Relaxed structures: amorphous Zn36Ga25Si25Sn14 oxide

A learned potential made each cell by melting and quenching, and DFT then relaxed it at 0 K.

A cell of the glass, with its volume free (Ga10O61Si10Sn6Zn14), relaxed in r2SCAN+rVV10:
101
Lattice="10.6578 0 0 0 10.6578 0 0 0 10.6578" pbc="T T T"
O 9.884 5.73 0.028
O 4.704 7.381 0.223
O 6.668 9.245 0.27
Ga 7.901 1.79 0.552
O 3.571 2.911 0.581
Si 10.535 0.238 0.67
Sn 10.381 7.525 0.834
Zn 3.249 8.637 0.793
Zn 7.974 5.204 0.968
O 8.969 3.183 1.248
O 3.335 10.526 1.212
Zn 5.342 0.059 1.349
O 0.901 3.622 1.254
O 8.367 7.235 1.429
O 0.413 9.486 1.365
O 3.046 5.576 1.471
O 6.455 1.547 1.592
Zn 5.49 3.267 1.716
Ga 7.378 8.7 1.924
O 10.589 1.24 1.971
Ga 2.723 3.842 1.995
Si 10.339 2.858 2.067
O 6.649 4.752 2.402
O 5.582 9.015 2.595
Zn 1.873 9.96 2.587
O 8.434 10.01 2.578
O 0.326 6.94 2.673
O 3.004 8.29 2.825
O 4.043 3.195 3.118
Zn 2.349 6.437 3.073
O 8.997 5.206 3.253
O 10.535 3.13 3.624
Si 9.796 6.518 3.748
Si 4.447 8.528 3.683
Si 7.51 4.591 3.755
O 2.053 0.567 3.88
O 2.091 4.739 3.943
O 7.658 3.005 4.114
O 8.788 7.674 4.187
O 4.78 7.058 4.274
Zn 0.494 1.401 4.491
Sn 8.711 9.744 4.485
Ga 3.348 3.393 4.816
O 9.235 1.04 4.865
O 4.188 9.544 4.89
Zn 6.777 7.173 4.976
Ga 0.617 4.09 5.148
O 7.084 5.339 5.088
O 0.015 6.036 5.062
O 6.958 9.169 5.133
Ga 3.154 0.328 5.332
O 10.526 9.499 5.275
Si 8.422 2.368 5.388
O 4.26 1.83 5.513
O 1.72 2.623 5.557
O 9.517 3.415 6.035
Zn 4.06 6.543 6.017
O 3.936 4.555 6.23
O 7.365 1.833 6.506
O 1.966 10.406 6.63
Si 0.434 9.972 6.722
Ga 5.559 1.857 6.767
Sn 0.698 6.64 6.85
O 5.819 7.131 6.826
Zn 6.185 9.147 6.85
O 1.205 4.73 6.973
O 2.562 7.274 7.096
O 5.114 0.113 7.318
O 10.258 0.463 7.542
O 0.288 8.549 7.614
Zn 9.17 4.296 7.731
O 9.508 6.296 7.663
O 7.917 9.445 7.841
Sn 3.018 4.123 7.966
Ga 6.026 5.883 8.12
O 7.242 4.482 8.162
O 5.214 2.931 8.253
Zn 0.644 1.854 8.364
Zn 8.543 0.504 8.551
O 2.526 2.274 8.558
Sn 8.78 7.876 8.593
Zn 2.102 8.476 8.648
O 5.228 8.837 8.826
Si 4.574 10.331 8.773
O 4.349 5.498 8.865
O 10.204 3.301 9.025
Si 6.551 3.313 9.138
O 2.998 10.108 9.074
O 7.53 2.009 9.327
O 6.996 7.027 9.408
O 1.979 4.968 9.522
O 4.955 0.718 9.933
O 9.837 8.631 9.986
Si 5.921 8.095 10.098
Ga 0.378 4.381 10.225
O 0.977 0.842 10.272
Sn 2.971 1.272 10.36
Ga 3.271 6.074 10.386
O 1.953 7.576 10.428
O 9.085 0.443 10.619
O 6.456 3.997 10.592

A cell of the glass, with its volume free (Ga10O60Si10Sn5Zn15), relaxed in r2SCAN+rVV10:
100
Lattice="10.7802 0 0 0 10.7802 0 0 0 10.7802" pbc="T T T"
Zn 3.118 10.154 0.207
Si 3.173 5.419 0.348
O 9.439 1.491 0.467
Ga 0.079 8.858 0.482
O 9.052 8.952 0.496
Ga 6.106 1.335 0.586
O 4.362 4.345 0.555
O 6.326 7.944 0.554
Si 1.808 2.968 0.913
O 1.878 4.626 0.907
O 9.378 5.066 0.932
Si 5.908 4.477 0.978
O 3.726 6.823 0.999
O 6.355 2.95 1.41
Zn 7.343 9.144 1.633
O 7.375 0.407 1.788
O 3.003 2.315 1.799
Si 8.938 0.975 1.888
O 0.534 2.708 1.904
Ga 9.85 3.813 2.045
O 0.607 8.316 2.244
O 2.9 9.773 2.218
O 5.992 5.444 2.286
O 9.983 0.007 2.734
O 8.817 2.359 2.817
Zn 4.844 7.198 2.791
Si 2.009 8.701 3.049
O 4.807 1.35 3.244
Zn 0.563 1.354 3.332
Zn 6.636 2.052 3.29
Si 3.536 2.374 3.338
O 8.234 8.555 3.268
O 5.66 9.003 3.257
Zn 4.271 10.315 3.525
O 9.975 4.611 3.693
O 2.948 7.544 3.661
O 4.03 3.806 3.851
Sn 10.068 8.922 3.901
Ga 5.636 4.685 3.996
O 2.284 1.766 4.265
O 7.096 3.646 4.308
O 1.216 9.474 4.339
O 7.155 0.591 4.638
O 5.188 6.323 4.705
O 10.179 7.144 4.742
Sn 7.049 9.332 4.678
Ga 8.976 3.296 4.796
Si 10.443 5.592 4.939
O 10.499 2.088 4.965
O 1.241 5.349 5.286
Zn 3.208 6.534 5.36
O 3.848 10.416 5.458
O 8.968 9.573 5.58
O 9.449 4.835 6.023
Si 7.022 1.365 6.091
Zn 2.102 9.473 6.136
Sn 1.269 1.833 6.167
O 5.459 1.769 6.19
Zn 6.383 6.591 6.244
O 8.163 2.46 6.317
O 6.412 8.455 6.323
Si 4.291 0.706 6.601
O 3.432 5.201 6.855
O 2.916 7.934 6.89
O 0.99 0.022 6.998
O 3.075 1.649 7.06
Ga 1.607 4.936 7.059
O 7.206 0.258 7.239
O 6.504 4.994 7.155
Zn 8.194 4.158 7.376
Zn 4.677 8.531 7.53
O 1.149 3.25 7.559
Sn 8.75 9.793 7.585
O 4.699 10.516 7.86
O 0.655 6.208 7.958
O 10.142 8.496 8.054
Sn 4.833 5.015 8.323
O 9.662 0.53 8.526
O 5.322 6.964 8.688
Zn 2.844 2.698 8.786
Si 10.424 7.098 8.829
Zn 2.327 7.419 8.799
Zn 0.727 0.056 8.939
O 4.653 3.182 8.859
O 7.307 9.239 8.914
O 8.906 3.518 9.041
Ga 6.11 10.685 9.037
O 8.953 6.453 9.207
O 3.065 5.67 9.518
Ga 8.803 1.76 9.561
O 7.002 1.382 9.735
O 3.528 8.735 9.664
O 0.594 7.467 10.108
Zn 7.874 7.861 10.142
Ga 8.517 4.891 10.183
O 1.74 2.282 10.252
O 6.688 5.004 10.436
Ga 4.815 7.662 10.395
O 1.184 10.207 10.631
O 4.978 0.076 10.701

A cell of the glass, with its volume free (Ga10O61Si10Sn6Zn14), relaxed in r2SCAN+rVV10:
101
Lattice="10.7845 0 0 0 10.7845 0 0 0 10.7845" pbc="T T T"
Si 9.93 8.409 0.035
O 9.096 4.192 0.24
O 2.819 7.248 0.498
O 3.225 4.475 0.622
O 0.696 5.685 0.596
Ga 4.291 6.01 0.706
O 7.47 0.845 0.891
Sn 7.058 4.166 0.896
Ga 9.692 5.88 1.248
Si 3.578 8.543 1.221
O 7.764 6.065 1.321
O 5.357 2.608 1.457
Zn 9.58 2.643 1.524
O 9.967 7.882 1.548
Ga 1.661 4.538 1.684
O 0.8 2.915 1.849
O 4.802 7.623 1.844
O 5.528 5.165 1.937
O 2.672 9.363 2.243
O 7.873 3.113 2.388
Ga 6.626 1.667 2.46
Sn 6.538 6.833 2.769
O 7.052 8.804 2.758
O 10.181 1.127 2.863
Zn 4.535 3.714 2.883
O 10.375 5.293 2.928
O 4.975 10.627 2.958
Zn 9.055 8.619 3.057
Si 0.74 1.931 3.159
O 2.724 4.314 3.299
O 2.214 1.349 3.549
Ga 3.217 10.518 3.561
O 7.318 0.427 3.657
Si 6.277 9.962 3.657
O 8.412 6.793 3.752
O 5.575 2.56 4.152
Si 9.74 5.998 4.249
Zn 9.108 0.528 4.402
O 5.664 6.244 4.44
O 9.915 9.604 4.357
O 0.442 2.841 4.562
Sn 2.311 3.479 5.066
O 10.668 7.075 5.075
O 5.942 9.376 5.109
O 3.096 10.293 5.383
O 9.494 4.942 5.473
Si 5.645 3.172 5.643
O 4.16 3.977 5.745
O 6.808 4.316 5.815
Si 6.383 5.907 5.841
O 3.288 7.192 5.766
O 8.858 1.7 5.89
Ga 9.79 3.218 5.884
Ga 10.069 8.688 5.941
O 7.468 7.039 6.212
O 1.648 4.879 6.359
Zn 1.641 0.393 6.498
O 0.902 9.344 6.641
O 2.165 2.206 6.677
O 8.575 9.788 6.667
Zn 0.019 6.019 6.825
Sn 3.195 8.84 6.787
Sn 6.84 8.853 6.787
O 5.646 2.218 6.983
Sn 3.378 5.77 7.151
O 5.393 5.94 7.19
Zn 9.091 0.703 7.517
O 10.334 3.368 7.639
O 9.773 7.565 7.591
Zn 3.812 2.373 7.724
O 5.05 9.04 7.683
Ga 1.349 3.795 8.173
O 2.68 10.244 8.182
O 3.245 4.178 8.412
O 2.717 7.231 8.435
O 0.057 0.561 8.466
O 8.167 5.522 8.456
Si 8.563 7.094 8.586
Zn 0.769 9.492 8.563
O 0.586 5.502 8.736
O 7.295 8.124 8.671
Zn 6.269 5.265 8.815
Zn 6.306 1.9 8.871
O 7.869 0.829 9.065
Zn 9.649 4.401 9.189
O 4.347 1.502 9.445
Zn 5.258 8.169 9.41
O 1.204 2.756 9.689
Ga 3.295 0.005 9.843
Si 0.556 1.306 9.864
O 6.219 3.634 9.888
Ga 1.52 6.702 9.925
O 5.325 6.4 10.046
O 9.209 7.134 10.101
O 0.615 8.414 10.099
Si 8.502 0.484 10.546
O 1.656 0.366 10.6
O 9.104 9.754 10.552
O 9.897 1.405 10.71
Zn 4.224 3.026 10.652
O 4.197 9.415 10.714

A cell of the glass, with its volume free (Ga10O59Si10Sn5Zn14), relaxed in r2SCAN+rVV10:
98
Lattice="10.7634 0 0 0 10.7634 0 0 0 10.7634" pbc="T T T"
O 9.925 1.64 0.022
O 1.142 3.55 0.046
O 1.337 6.954 0.348
O 3.558 9.101 0.298
O 8.329 10.204 0.347
Si 10.398 3.136 0.508
O 6.725 5.623 0.463
Zn 2.822 4.043 0.926
Zn 8.498 5.353 1.08
O 3.746 5.754 1.127
O 9.988 8.396 1.191
Ga 8.996 0.793 1.399
Si 6.115 2.18 1.436
Si 0.322 7.209 1.547
Zn 4.498 10.043 1.548
O 4.883 1.173 1.709
Ga 5.437 5.425 1.772
O 10.211 5.897 1.877
O 7.539 1.723 2.08
O 10.078 3.138 2.074
O 5.79 3.585 2.285
O 10.156 0.249 2.709
O 2.877 3.341 2.683
O 0.899 7.968 2.887
O 8.127 4.916 3.129
Ga 10.199 9.255 3.241
O 5.658 6.369 3.309
Zn 4.23 2.105 3.445
O 5.074 9.712 3.362
Zn 10.028 4.867 3.62
Zn 7.48 6.768 3.668
O 8.777 8.142 3.655
Zn 10.526 2.067 3.768
Sn 7.256 3.336 4.012
Si 2.391 4.207 4.004
O 2.872 5.755 3.972
O 0.809 4 4.24
Zn 6.576 0.096 4.278
O 5.946 1.912 4.415
Zn 1.769 7.308 4.462
O 3.443 0.611 4.595
Si 4.202 9.934 4.727
O 8.882 2.523 4.812
Zn 4.604 6.272 4.856
O 8.224 10.44 5.003
O 3.279 3.408 5.137
O 3.114 8.761 5.082
O 10.649 9.176 5.092
O 0.875 1.287 5.184
O 7.331 7.124 5.604
Ga 2.538 1.853 5.7
O 6.627 4.361 5.683
O 9.551 5.612 5.726
Sn 8.674 8.638 5.7
O 5.401 10.022 5.841
Zn 8.615 1.186 6.23
O 1.316 6.591 6.213
Ga 0.436 10.572 6.15
Ga 7.765 5.575 6.576
O 4.067 6.766 6.604
Si 10.62 6.227 6.775
Ga 3.063 8.346 6.961
Zn 6.599 2.985 7.081
O 9.893 0.259 7.331
O 9.996 7.714 7.262
O 1.574 9.652 7.338
O 7.013 1.165 7.39
O 2.745 1.619 7.468
O 7.7 9.059 7.483
O 8.275 4.095 7.838
O 2.214 4.314 7.788
Sn 5.932 10.314 7.832
Ga 3.166 5.774 7.859
O 4.013 9.565 7.965
O 10.502 5.444 8.212
O 7.081 6.469 8.191
O 10.623 2.82 8.443
Ga 0.556 8.457 8.388
O 5.448 3.637 8.474
Ga 2.969 0.136 8.624
O 2.178 7.483 8.611
Si 9.666 4.118 8.661
Si 7.336 7.994 8.714
O 4.799 0.939 9.048
Sn 1.873 2.82 8.97
Zn 10.447 0.737 9.1
O 4.261 6.118 9.318
O 6.134 8.895 9.312
Zn 6.05 5.31 9.419
Si 5.018 2.489 9.539
O 1.651 0.887 9.646
O 10.502 9.474 9.659
O 8.496 7.816 9.862
O 3.602 2.983 10.176
O 9.42 4.181 10.347
O 6.239 2.512 10.629
Sn 3.228 7.263 10.573
Si 9.27 9.01 10.632

A cell of the glass, with its volume free (Ga10O62Si10Sn6Zn15), relaxed in r2SCAN+rVV10:
103
Lattice="10.7923 0 0 0 10.7923 0 0 0 10.7923" pbc="T T T"
O 0.319 8.541 0.025
O 2.539 5.586 0.143
Sn 1.494 10.224 0.073
O 1.696 1.473 0.337
O 8.279 4.972 0.409
Si 6.109 0.1 0.485
O 8.411 8.437 0.457
O 9.747 2.331 0.621
Ga 9.848 4.177 0.649
O 6.1 3.424 0.697
O 7.681 0.537 0.785
O 4.161 7.626 0.755
Zn 3.417 1.946 0.919
Si 3.352 6.337 1.288
O 4.926 0.855 1.442
Sn 6.588 5.221 1.368
O 10.785 5.551 1.393
Si 8.768 1.409 1.609
O 6.13 9.617 1.799
O 2.524 9.989 1.776
O 4.431 5.231 1.88
Zn 4.258 9.07 2.041
Ga 7.591 8.459 2.083
O 9.737 0.415 2.432
O 8.027 2.489 2.564
O 2.438 6.711 2.567
O 6.892 6.788 2.573
O 3.399 2.988 2.887
Ga 0.892 5.868 2.882
Zn 5.413 0.589 3.316
Si 4.473 4.256 3.26
O 6.119 4.321 3.308
O 1.336 1.386 3.533
Ga 2.289 10.283 3.601
O 1.027 4.078 3.67
O 8.401 8.857 3.668
Si 2.059 2.797 3.908
O 3.517 8.661 3.876
Sn 10.306 0.614 4.322
O 0.666 9.695 4.261
Sn 7.517 2.937 4.422
O 0.053 6.429 4.439
O 3.757 0.239 4.508
O 5.719 2.105 4.472
O 3.778 4.928 4.498
Zn 6.722 6.181 4.522
O 8.262 4.891 4.612
Zn 3.624 6.807 4.559
O 6.202 10.026 4.685
O 9.669 2.663 4.758
Si 7.769 9.67 4.896
O 8.385 0.398 5.008
Sn 10.181 4.586 4.953
O 5.433 7.444 5.304
Ga 4.627 9.283 5.268
Zn 0.76 8.096 5.381
O 2.423 2.701 5.486
Zn 4.27 1.73 5.704
O 2.388 6.967 6.076
O 8.185 8.812 6.252
O 10.544 0.693 6.378
O 7.482 2.849 6.52
O 6.179 5.18 6.54
Zn 1.035 2.028 6.663
O 0.255 4.54 6.787
Ga 1.89 5.503 7.088
O 1.015 8.977 7.081
O 4.217 9.405 7.061
Zn 8.518 1.248 7.185
Zn 5.616 6.93 7.156
Si 6.995 4.13 7.42
O 4.367 1.537 7.558
O 3.251 4.448 7.727
Si 7.824 9.123 7.834
O 7.223 10.632 7.786
Zn 10.786 10.284 7.931
O 8.338 4.928 7.99
Sn 2.68 8.355 7.96
Ga 9.921 4.047 8.285
Zn 5.249 10.779 8.346
O 1.549 2.21 8.442
O 9.613 2.271 8.446
Ga 3.277 2.714 8.397
O 6.888 7.91 8.394
O 1.703 6.601 8.596
O 4.322 7.195 8.646
O 6.219 3.639 8.76
O 9.188 9.138 8.767
Zn 3.52 5.522 9.305
O 2.789 9.599 9.513
Zn 7.912 6.128 9.559
O 9.72 6.792 9.618
O 0.013 0.154 9.705
Ga 0.263 1.998 9.854
O 0.096 4.152 9.85
O 5.924 1.271 9.964
Ga 5.418 7.912 10.025
Si 5.663 2.862 10.071
O 4.012 3.082 10.08
O 5.658 9.729 10.124
Si 9.616 8.31 10.195
Zn 0.716 6.21 10.288
O 6.178 6.28 10.451

A cell of the glass, with its volume free (Ga10O61Si10Sn6Zn14), relaxed in r2SCAN+rVV10:
101
Lattice="10.8735 0 0 0 10.8735 0 0 0 10.8735" pbc="T T T"
O 8.542 7.415 0.012
Ga 9.58 3.902 0.074
O 5.573 8.287 0.196
O 2.736 1.682 0.281
O 7.707 1.315 0.6
O 1.981 4.163 0.626
O 10.435 2.442 0.675
O 10.451 5.32 0.848
Si 1.196 5.595 0.797
O 5.402 3.927 1.178
Sn 2.375 10.74 1.158
O 8.813 9.737 1.303
Zn 3.979 2.616 1.365
O 4.032 6.288 1.55
Si 8.623 8.097 1.461
Si 7.965 0.157 1.701
Zn 4.999 7.839 1.987
O 6.486 10.546 2.098
O 4.01 0.714 2.232
O 1.393 6.161 2.334
O 2.28 9.158 2.334
O 9.85 7.597 2.421
O 7.251 7.79 2.351
O 0.943 0.757 2.641
Zn 10.296 2.038 2.579
Si 5.725 4.126 2.767
Zn 0.742 8.169 2.757
O 8.601 0.941 3.009
O 7.139 3.331 3.003
Si 5.172 10.754 2.988
Zn 3.274 5.529 3.126
Zn 10.308 5.747 3.07
O 4.328 3.41 3.3
O 4.718 9.252 3.351
O 5.878 5.569 3.485
O 10.232 3.699 3.666
Ga 7.141 6.847 3.903
Ga 7.21 1.73 4.004
Ga 2.972 9.11 4.236
Si 1.256 0.774 4.257
O 5.629 0.822 4.254
O 3.524 7.126 4.356
Zn 8.46 4.15 4.492
O 2.682 0.092 4.623
Zn 3.76 2.008 4.614
O 1.583 2.315 4.636
O 8.595 6.028 4.592
O 1.257 8.366 4.703
O 2.498 4.829 4.895
O 10.815 0.2 5.021
Ga 0.772 3.957 4.98
O 0.19 5.825 5.015
Ga 1.834 6.708 5.311
O 6.492 7.891 5.32
O 7.562 2.783 5.42
Ga 4.753 7.386 5.714
O 9.373 8.889 5.845
Zn 9.818 7.03 5.921
O 3.921 9.002 6.016
Zn 7.423 9.377 5.967
O 8.335 0.214 6.186
Si 9.886 10.412 6.179
O 3.972 2.808 6.327
O 4.888 5.728 6.568
O 1.102 3.83 6.941
Sn 3.119 4.549 6.886
O 9.784 2.584 7.001
O 2.331 6.418 7.123
Sn 7.823 2.061 7.223
O 6.007 1.189 7.374
O 10.532 10.65 7.624
Ga 3.474 9.457 7.697
O 7.479 4.24 7.754
O 10.257 6.639 7.834
Ga 6.11 5.554 7.883
Si 0.064 3.103 7.967
O 3.058 0.429 8.081
Sn 4.391 1.989 8.143
O 7.384 6.882 8.229
O 1.81 8.957 8.338
Zn 1.168 7.102 8.594
O 4.895 8.833 8.626
O 3.602 3.77 8.709
Sn 8.85 5.573 8.682
Sn 1.162 10.793 8.861
O 0.875 2.058 8.962
O 8.196 1.517 9.072
O 10.336 4.138 9.124
O 5.42 5.683 9.626
O 5.688 2.199 9.879
Si 6.956 1.132 10.024
O 6.323 10.531 9.975
Zn 6.806 7.198 10.14
Si 5.072 9.481 10.111
Zn 6.222 4.033 10.362
O 8.055 4.675 10.389
O 1.769 6.469 10.392
Zn 3.755 5.951 10.591
O 3.699 10.072 10.66
Ga 1.255 2.613 10.775
O 0.819 10.641 10.76
